Relaxed structures: Hf2CoN2

In Hf2CoN2, every Hf atom was replaced by Ti, Zr or Sn. Each began in the structure of Hf2CoN2, and the atoms and the lattice relaxed within its symmetry.

Hf2CoN2 (I4/mmm), spin-polarized, relaxed in PBEsol (VASP):
{"group": "I4/mmm", "cell": {"a": 3.125, "c": 11.597}, "sites": [["Co", "2a", 0, 0, 0], ["Hf", "4e", 0, 0, 0.3547], ["N", "4e", 0, 0, 0.1652]]}

Hf2CoN2 (I4/mmm), spin-polarized, relaxed in r2SCAN (VASP):
{"group": "I4/mmm", "cell": {"a": 3.132, "c": 11.797}, "sites": [["Co", "2a", 0, 0, 0], ["Hf", "4e", 0, 0, 0.3556], ["N", "4e", 0, 0, 0.1666]]}

Ti2CoN2 (I4/mmm), spin-polarized, relaxed in r2SCAN (VASP):
{"group": "I4/mmm", "cell": {"a": 2.943, "c": 11.492}, "sites": [["Co", "2a", 0, 0, 0], ["N", "4e", 0, 0, 0.1654], ["Ti", "4e", 0, 0, 0.3504]]}

Zr2CoN2 (I4/mmm), relaxed in r2SCAN (VASP):
{"group": "I4/mmm", "cell": {"a": 3.187, "c": 11.782}, "sites": [["Co", "2a", 0, 0, 0], ["N", "4e", 0, 0, 0.1639], ["Zr", "4e", 0, 0, 0.3552]]}

Sn2CoN2 (I4/mmm), spin-polarized, unstable to distortion according to a learned potential, relaxed in r2SCAN (VASP) (doubtful):
{"group": "I4/mmm", "cell": {"a": 3.671, "c": 11.235}, "sites": [["Co", "2a", 0, 0, 0], ["N", "4e", 0, 0, 0.1623], ["Sn", "4e", 0, 0, 0.3569]]}

Ti2CoN2 (I4/mmm), held on the lattice of Hf2CoN2, spin-polarized, relaxed in PBEsol (VASP):
{"group": "I4/mmm", "cell": {"a": 3.125, "c": 11.597}, "sites": [["Co", "2a", 0, 0, 0], ["N", "4e", 0, 0, 0.1632], ["Ti", "4e", 0, 0, 0.3403]]}

Ti2CoN2 (I4/mmm), held on the lattice of Hf2CoN2, spin-polarized, relaxed in r2SCAN (VASP):
{"group": "I4/mmm", "cell": {"a": 3.132, "c": 11.797}, "sites": [["Co", "2a", 0, 0, 0], ["N", "4e", 0, 0, 0.1649], ["Ti", "4e", 0, 0, 0.3426]]}
